Relaxed surfaces of WReB (Ima2)

Miller indices refer to the conventional cell with roughly a = 4.7 Å, b = 5.5 Å, c = 5.5 Å. A slab's termination, or an adsorbate's site, needn't be the most stable one. Unless it was free, the lattice is the bulk crystal's, which may come from another functional.

A (100) slab (10 B, 10 Re and 10 W atoms), relaxed in r2SCAN with the first 12 atoms held:
30
Lattice="5.5251 0 0 0 5.5371 0 0 0 25.2092" pbc="T T F"
B 0 0.009 10.86
B 2.763 2.778 10.86
W 1.846 0.928 12.023
Re 4.583 1.831 12.023
W 0.916 3.697 12.023
Re 3.705 4.6 12.023
B 0 0.009 13.186
B 2.763 2.778 13.186
W 3.679 0.928 14.349
Re 0.942 1.831 14.349
W 4.609 3.697 14.349
Re 1.82 4.6 14.349
W 1.866 0.959 7.39
W 0.896 3.727 7.39
Re 4.509 1.809 7.485
Re 3.778 4.578 7.485
B 0.036 0.035 8.342
B 2.727 2.804 8.342
Re 0.954 1.806 9.644
Re 1.808 4.574 9.644
W 3.68 0.907 9.688
W 4.608 3.676 9.688
B 0.032 0.022 15.452
B 2.73 2.79 15.452
Re 4.536 1.796 16.624
Re 3.752 4.565 16.624
W 1.815 0.97 16.68
W 0.948 3.738 16.68
B 5.484 0.03 17.414
B 2.803 2.798 17.414

A (100) slab (20 B, 20 Re and 20 W atoms), relaxed in r2SCAN:
60
Lattice="7.8222 0 0 0.0169 7.8221 0 0 0 26.3724" pbc="T T F"
B 3.895 0.048 7.76
B 0.057 7.812 7.758
Re 1.962 0.588 8.528
W 7.203 1.949 8.542
W 3.299 5.902 8.549
W 5.888 7.204 8.479
Re 4.487 1.941 8.603
W 2.006 3.289 8.612
Re 0.593 5.901 8.61
Re 5.915 4.494 8.663
B 0.044 3.902 9.574
B 3.941 3.95 9.579
B 7.81 0.025 9.697
B 3.95 7.809 9.704
Re 5.871 0.608 10.81
Re 0.611 1.966 10.833
W 3.258 1.968 10.841
Re 4.538 5.857 10.842
W 7.179 5.858 10.85
W 1.97 7.173 10.822
W 5.877 3.253 10.863
Re 1.962 4.522 10.855
B 0.011 0.006 12.035
B 3.903 0.01 12.029
B 0.014 3.916 12.046
B 3.923 3.909 12.039
Re 1.961 0.632 13.174
Re 4.544 1.96 13.185
W 7.179 1.957 13.19
W 1.964 3.268 13.207
Re 5.881 4.543 13.199
Re 0.642 5.871 13.187
W 3.277 5.868 13.182
W 5.884 7.179 13.165
B 3.917 0.005 14.327
B 3.93 3.917 14.337
B 7.822 3.922 14.344
B 0.021 7.82 14.333
Re 5.865 0.611 15.517
Re 0.618 1.946 15.53
W 3.259 1.947 15.523
Re 4.531 5.877 15.539
W 7.177 5.879 15.532
W 1.974 7.164 15.509
W 5.873 3.262 15.55
Re 1.969 4.519 15.563
B 0.031 3.898 16.668
B 3.908 3.936 16.676
B 0.021 0.039 16.793
B 3.964 7.813 16.799
Re 1.996 0.583 17.71
Re 4.496 1.99 17.762
W 7.202 1.991 17.823
Re 5.881 4.499 17.845
Re 0.585 5.853 17.769
W 3.301 5.86 17.83
W 5.926 7.2 17.761
W 1.969 3.293 17.894
B 3.96 3.901 18.614
B 7.814 3.959 18.613

A (112) slab (10 B, 10 Re and 10 W atoms), relaxed in r2SCAN with the first 10 atoms held:
30
Lattice="4.5507 0 0 0.9753 7.1572 0 0 0 24.5735" pbc="T T F"
W 4.505 4.32 10.464
B 1.176 0.46 10.648
B 3.341 5.943 11.74
Re 4.596 2.098 11.912
W 2.256 3.909 12.282
Re 1.066 6.281 12.259
W 2.333 0.971 12.649
B 4.531 4.268 12.833
B 1.169 2.593 13.926
Re 3.4 5.906 14.097
B 2.243 5.482 7.523
B 3.337 4.088 7.634
Re 3.456 1.834 7.789
Re 4.499 5.972 7.879
W 1.12 3.46 7.971
W 1.2 0.502 8.235
B 4.584 2.121 9.604
Re 2.244 5.406 9.785
W 3.461 0.069 10.059
Re 2.246 2.447 10.129
W 0.083 0.556 14.477
Re 3.46 2.976 14.471
W 1.124 4.821 14.786
B 2.345 0.926 14.976
Re 1.235 2.562 16.316
Re 2.315 6.722 16.586
W 3.455 4.261 16.668
W 3.541 1.298 16.825
B 4.694 6.158 16.864
B 1.171 4.726 17.063

A (121) slab (10 B, 10 Re and 10 W atoms), relaxed in r2SCAN with the first 10 atoms held:
30
Lattice="4.5507 0 0 -0.9899 7.1645 0 0 0 24.5636" pbc="T T F"
Re 1.235 5.992 10.47
B -0.013 2.145 10.645
B 3.348 0.47 11.736
W 1.144 3.77 11.92
Re 1.073 0.808 12.255
W 3.446 5.599 12.277
Re 3.407 2.641 12.653
B 1.169 5.959 12.828
B -0.02 4.284 13.919
W 3.316 0.42 14.103
B 4.529 0.054 7.491
B 2.476 5.793 7.595
W 2.346 3.462 7.714
Re 2.268 0.495 7.86
W 0.125 5.188 7.955
Re 0.049 2.201 8.263
B 1.188 3.852 9.575
W 3.505 7.074 9.768
W 2.265 1.742 10.06
Re 3.479 4.138 10.095
W 1.095 2.251 14.447
Re 2.251 4.672 14.464
Re 0.058 6.491 14.771
B 3.418 2.678 14.924
W -0.019 4.25 16.341
Re -0.148 1.27 16.538
B 2.041 0.688 16.712
Re 2.235 2.94 16.722
W 2.281 5.937 16.659
B 0.009 6.447 17.019

A (233) slab (20 B, 20 Re and 20 W atoms), relaxed in r2SCAN with the first 24 atoms held:
60
Lattice="7.8222 0 0 -0.0084 8.0006 0 0 0 25.0039" pbc="T T F"
W 5.844 0.461 10.805
B 3.888 1.798 10.81
B 7.799 1.798 10.81
Re 5.843 3.115 10.782
W 4.541 5.798 10.81
Re 7.175 5.797 10.808
Re 1.932 1.086 11.919
W 0.63 3.768 11.947
Re 3.264 3.767 11.946
W 1.925 6.432 11.942
B 3.879 7.769 11.947
B 7.79 7.769 11.947
W 4.541 1.739 13.085
Re 7.175 1.738 13.083
W 5.836 4.403 13.079
B 3.879 5.739 13.085
B 7.79 5.739 13.085
Re 5.835 7.057 13.056
W 1.925 2.373 14.216
B 3.879 3.709 14.222
B 7.79 3.709 14.222
Re 1.924 5.027 14.194
W 0.622 7.71 14.222
Re 3.255 7.709 14.22
Re 1.947 1.22 7.525
B 3.829 7.837 7.541
B 0.053 7.855 7.509
W 0.619 3.995 7.586
W 1.953 6.479 7.551
Re 3.3 4.061 7.677
B 4.206 6.105 7.655
B 7.519 6.128 7.663
W 5.861 4.579 8.442
Re 5.854 7.33 8.435
W 4.534 1.827 8.487
Re 7.23 1.825 8.523
W 1.936 2.478 9.646
B 3.913 3.792 9.726
B 7.782 3.85 9.697
Re 1.914 5.154 9.719
W 0.641 7.759 9.729
Re 3.257 7.786 9.747
W 5.82 0.324 15.308
B 3.869 1.667 15.332
B 7.79 1.732 15.289
W 4.553 5.725 15.287
Re 7.149 5.705 15.273
Re 5.83 3.021 15.354
Re 1.941 0.914 16.548
W 0.603 3.677 16.528
Re 3.305 3.705 16.51
W 1.928 6.151 16.582
Re 7.157 1.459 17.331
B 0.213 7.42 17.278
B 3.64 7.41 17.28
W 4.547 1.512 17.437
W 5.823 4.23 17.53
B 3.971 5.676 17.497
B 7.698 5.674 17.456
Re 5.836 6.991 17.458

A (211) slab (12 B, 12 Re and 12 W atoms), relaxed in r2SCAN with the first 14 atoms held:
36
Lattice="4.5507 0 0 0.0145 7.8221 0 0 0 26.0836" pbc="T T F"
W 0.183 5.852 10.716
Re 3.628 1.943 11.369
B 0.208 3.896 12.052
W 2.485 4.554 12.052
Re 2.491 7.187 12.051
B 0.216 7.807 12.052
W 1.365 1.939 12.715
Re 0.274 5.851 13.368
W 3.667 0.64 14.051
Re 3.673 3.274 14.05
B 1.398 3.893 14.051
B 1.405 7.804 14.051
W 2.562 5.848 14.715
Re 1.456 1.938 15.368
Re 1.288 1.916 7.632
B 2.439 7.781 8.046
B 2.4 3.876 8.082
W 0.147 4.503 8.157
Re 0.153 7.28 8.202
W 3.559 1.947 8.717
Re 2.425 5.839 9.199
W 1.281 0.65 10.092
Re 1.26 3.291 10.079
B 3.51 3.92 10.065
B 3.52 7.785 10.054
W 0.331 4.565 16.002
Re 0.356 7.185 16.013
B 2.646 0.015 16.061
B 2.652 3.872 16.077
W 3.774 1.937 16.883
Re 2.62 5.859 17.359
Re 1.447 3.339 17.909
W 1.441 0.61 17.951
B 3.685 3.921 17.986
B 3.739 7.754 17.965
W 0.372 5.822 18.49
